Relaxed structures: Li2RaGeSe4

One point defect at a time was put into Li2RaGeSe4: Se vacancy; Ra vacancy. The perfect cell has 32 atoms. Its lattice was held, and the atoms relaxed.

Li2RaGeSe4 (I-42m), relaxed in r2SCAN (VASP):
{"group": "I-42m", "cell": {"a": 7.053, "c": 8.641}, "sites": [["Ge", "2b", 0, 0, 0.5], ["Li", "4d", 0, 0.5, 0.25], ["Ra", "2a", 0, 0, 0], ["Se", "8i", 0.1922, 0.1922, 0.66]]}

A neutral Se vacancy in Li2RaGeSe4 (I-42m), 32-atom cell, relaxed in r2SCAN (VASP):
31
Lattice="7.0525 7.0525 0 -7.0525 7.0525 0 0 -7.0525 8.6413" pbc="T T T"
Ge -3.505 3.547 0.015
Ra 6.988 6.988 0.041
Ge 3.462 3.462 0.057
Se -2.181 2.159 1.417
Se -4.894 4.872 1.417
Se 2.07 4.777 1.453
Se -2.276 9.123 1.453
Li -0.226 3.742 1.905
Li -3.31 6.827 1.905
Li 3.549 6.984 2.235
Li -0.069 10.602 2.235
Se 1.36 8.412 2.943
Se -1.353 5.699 2.978
Se 5.697 5.697 2.993
Ge 0.236 0.236 4.09
Ra 3.534 3.534 4.33
Ge 0.017 7.07 4.344
Ra -3.53 3.523 4.407
Se 1.379 -1.304 5.671
Se 5.689 1.343 5.729
Se -1.304 1.379 5.671
Se 1.343 5.689 5.729
Li 0.05 -3.463 6.447
Li -3.463 0.05 6.447
Li 3.504 -0.065 6.5
Li -0.065 3.504 6.5
Se -2.142 -2.142 7.298
Se -4.935 2.118 7.31
Se 2.207 2.207 7.254
Se -2.206 4.847 7.376
Ra 0.054 0.054 8.557

A neutral Se vacancy in Li2RaGeSe4 (I-42m), 32-atom cell, relaxed in PBEsol (VASP):
31
Lattice="7.009 7.009 0 -7.009 7.009 0 0 -7.009 8.4598" pbc="T T T"
Ge -3.482 3.527 0.014
Ra 6.949 6.949 0.046
Ge 3.446 3.446 0.054
Se -2.163 2.124 1.418
Se -4.885 4.847 1.418
Se 2.045 4.765 1.447
Se -2.244 9.054 1.447
Li -0.197 3.669 1.919
Li -3.34 6.812 1.919
Li 3.511 6.93 2.196
Li -0.079 10.52 2.196
Se 5.649 5.649 2.915
Se -1.355 5.654 2.888
Se 1.366 8.375 2.854
Ge 0.241 0.241 3.966
Ra 3.518 3.518 4.244
Ra -3.505 3.504 4.312
Ge 0.019 7.028 4.251
Se 1.383 -1.293 5.549
Se -1.293 1.383 5.549
Se 5.646 1.353 5.635
Se 1.353 5.646 5.635
Li 0.048 -3.44 6.292
Li -3.44 0.048 6.292
Li 3.493 -0.053 6.356
Li -0.053 3.493 6.356
Se -2.117 -2.117 7.105
Se -4.914 2.095 7.125
Se 2.177 2.177 7.075
Se -2.173 4.836 7.192
Ra 0.043 0.043 8.38

A neutral Ra vacancy in Li2RaGeSe4 (I-42m), 32-atom cell, spin-polarized, relaxed in r2SCAN (VASP):
{"group": "I-4m2", "cell": {"a": 9.974, "c": 17.283}, "sites": [["Ge", "4e", 0, 0, 0.2535], ["Ge", "4f", 0, 0.5, 0.5007], ["Li", "16j", 0.2423, 0.2457, 0.1185], ["Ra", "2b", 0, 0, 0.5], ["Ra", "2c", 0, 0.5, 0.25], ["Ra", "2d", 0, 0.5, 0.75], ["Se", "8i", 0, 0.19, 0.1726], ["Se", "8i", 0, 0.194, 0.6669], ["Se", "8i", 0, 0.3046, 0.9229], ["Se", "8i", 0, 0.3089, 0.4198]]}

A neutral Ra vacancy in Li2RaGeSe4 (I-42m), 32-atom cell, spin-polarized, relaxed in PBEsol (VASP) (doubtful):
{"group": "I-4m2", "cell": {"a": 9.912, "c": 16.92}, "sites": [["Ge", "4e", 0, 0, 0.2536], ["Ge", "4f", 0, 0.5, 0.5029], ["Li", "16j", 0.2429, 0.2458, 0.1185], ["Ra", "2b", 0, 0, 0.5], ["Ra", "2c", 0, 0.5, 0.25], ["Ra", "2d", 0, 0.5, 0.75], ["Se", "8i", 0, 0.1919, 0.1713], ["Se", "8i", 0, 0.196, 0.6652], ["Se", "8i", 0, 0.3002, 0.9215], ["Se", "8i", 0, 0.3073, 0.4191]]}
